Relaxed surfaces of ScInSe3 (R3m)

Miller indices refer to the conventional cell with roughly a = 3.9 Å, c = 27.8 Å. A slab's termination, or an adsorbate's site, needn't be the most stable one. Unless it was free, the lattice is the bulk crystal's, which may come from another functional.

A (0001) slab (2 In, 2 Sc and 6 Se atoms), relaxed in r2SCAN+rVV10 with the first 4 atoms held:
10
Lattice="3.9103 0 0 -1.9551 3.3864 0 0 0 30.6319" pbc="T T F"
Sc 0 0 12.455
Se 1.955 1.129 13.766
Se 0 2.258 16.866
In 0 0 18.203
Se 0 0 7.448
In 1.955 1.129 8.796
Se 0 2.258 10.679
Se 1.955 1.129 20.09
Sc 0 2.258 21.873
Se 0 0 23.166

A (11-20) slab (6 In, 6 Sc and 18 Se atoms), relaxed in r2SCAN+rVV10 with the first 10 atoms held:
30
Lattice="6.7728 0 0 2.2576 9.4156 0 0 0 24.6757" pbc="T T F"
Sc 6.773 0.024 11.36
Se 4.515 1.336 11.36
Se 2.258 4.435 11.36
In 6.773 5.773 11.36
Se 4.515 7.683 11.36
Sc 3.386 0.024 13.315
Se 1.129 1.336 13.315
Se 5.644 4.435 13.315
In 3.386 5.773 13.315
Se 7.902 7.683 13.315
Se 1.963 4.934 6.844
Se 4.714 0.851 7.208
Se 4.545 7.501 7.608
Sc 2.321 9.138 7.746
In 6.616 5.881 7.753
In 3.252 5.485 9.093
Se 1.182 1.314 9.341
Sc 5.733 9.399 9.33
Se 5.572 4.251 9.444
Se 7.902 7.645 9.547
Se 4.516 7.645 15.129
Se 2.185 4.251 15.231
Se 4.569 1.314 15.335
Sc 2.347 9.399 15.345
In 6.639 5.485 15.582
In 3.229 5.881 16.922
Sc 5.708 9.138 16.93
Se 7.931 7.501 17.067
Se 1.328 0.851 17.467
Se 5.349 4.934 17.831

A (0 1 -1 11) slab (6 In, 6 Sc and 18 Se atoms), relaxed in r2SCAN+rVV10 with the first 12 atoms held:
30
Lattice="3.9103 0 0 1.9551 15.583 0 0 0 27.4355" pbc="T T F"
Se 3.91 8.661 11.542
Se 3.91 3.191 11.801
In 1.955 10.369 11.926
Se 3.91 12.422 12.766
Sc 1.955 14.384 13.484
Se 1.955 5.963 13.588
Se 1.955 0.493 13.847
In 3.91 7.671 13.972
Se 1.955 9.724 14.812
Sc 3.91 11.685 15.53
Se 3.91 3.265 15.635
Se 1.955 13.377 15.893
Se 3.91 14.258 7.389
In 3.91 0.297 8.193
Se 1.955 2.186 8.637
Se 1.955 5.878 9.365
Se 1.955 11.366 9.439
Sc 3.91 4.318 9.451
In 3.91 13.059 9.824
Se 1.955 15.065 10.765
Sc 1.955 1.537 11.446
In 1.955 4.944 16.125
Se 3.91 7.295 16.744
Sc 1.955 9.149 17.634
In 3.91 1.821 17.763
Se 3.91 10.835 17.977
Se 1.955 0.489 18.565
Se 1.955 4.54 18.782
Sc 3.91 6.374 19.178
Se 1.955 7.971 19.965

A (01-18) slab (6 In, 6 Sc and 18 Se atoms), relaxed in r2SCAN+rVV10 with the first 10 atoms held:
30
Lattice="3.9103 0 0 0 13.0461 0 0 0 28.2335" pbc="T T F"
Se 0 12.104 12.338
In 1.955 0.804 12.449
Se 0 2.964 12.957
Sc 1.955 5.013 13.358
Se 0 6.742 13.451
Se 1.955 9.76 14.782
In 0 11.507 14.893
Se 1.955 0.62 15.401
Sc 0 2.669 15.802
Se 1.955 4.397 15.896
Se 0 3.962 7.353
In 1.955 5.679 7.917
Se 0 7.629 8.067
Se 0 11.372 8.261
Sc 1.955 9.836 8.58
Se 1.955 1.387 9.829
In 0 3.113 9.933
Se 1.955 5.274 10.574
Sc 0 7.405 10.931
Se 1.955 9.104 11.084
Se 0 7.183 16.985
In 1.955 8.915 17.323
Se 0 11.613 17.635
Sc 1.955 0.473 18.277
Se 0 2.222 18.348
In 0 6.065 19.307
Se 1.955 9.065 19.939
Sc 0 10.949 20.112
Se 1.955 5.053 20.477
Se 1.955 12.623 20.734
